Computed properties of Zr5O8 (R-3m)

Zr5O8 was built from Zr5S8 (R-3m; itself a constructed crystal) by replacing S by O.

Structure relaxed by r2SCAN in the program VASP. Relaxed separately: the machine-learned potential MACE-MPA-0.

Computing times, on virtual CPUs of a shared Intel Xeon server
Method | k-points | One run
r2SCAN (VASP) | 5×5×5 | not given
r2SCAN (GPAW) | 5×5×5 | 20 min on 8 CPUs
MACE-MPA-0 | n/a | under 1 s on 1 CPU
One run is the wall time to compute the 13-atom cell from scratch, at fixed geometry with those k-points, plus any analysis of its bands, orbitals and charges, which differs between methods.

The density of states is a broadened average over interpolated bands, and can be 20% or more from the value at the Fermi level itself.

The crystal is trigonal (R-3m). Its primitive cell in POSCAR format:
Zr5O8
1.0
3.2578 1.8809 4.7207
-3.2578 1.8809 4.7207
0 -3.7618 4.7207
O Zr
8 5
Direct
0.235 0.235 0.235
0.765 0.765 0.765
0.7424 0.2494 0.7424
0.2576 0.7506 0.2576
0.7424 0.7424 0.2494
0.2576 0.2576 0.7506
0.2494 0.7424 0.7424
0.7506 0.2576 0.2576
0 0 0
0.5 0.5 0.5
0 0 0.5
0.5 0 0
0 0.5 0

Property | r2SCAN | MACE-MPA-0
Formation energy (eV/atom) | −3.224 | −2.983
Volume per atom (Å³) | 13.35 | 14.03
Bulk modulus (GPa) | n/a | 115
Density of states within 0.4 eV of E_F (states/eV per atom) | 0.23 | n/a

It has no band gap in r2SCAN, and the states at the Fermi level are mainly Zr d.

At 0 K, MACE-MPA-0 finds it unstable, with imaginary vibration at the zone centre (down to 38i cm⁻¹).